Relaxed crystal structures

U2Re (C2/m), relaxed in r2SCAN:
{"group": "C2/m", "cell": {"a": 9.96, "b": 4.529, "c": 5.928, "beta": 123.83}, "sites": [["U", "4i", 0.1514, 0, 0.2278], ["U", "4i", 0.1808, 0, 0.6966], ["Re", "4i", 0.4736, 0, 0.2378]]}

U2Re (C2/m), no spin, relaxed in r2SCAN:
{"group": "C2/m", "cell": {"a": 9.649, "b": 4.548, "c": 5.845, "beta": 121.45}, "sites": [["U", "4i", 0.153, 0, 0.2124], ["U", "4i", 0.1737, 0, 0.6804], ["Re", "4i", 0.4773, 0, 0.2392]]}
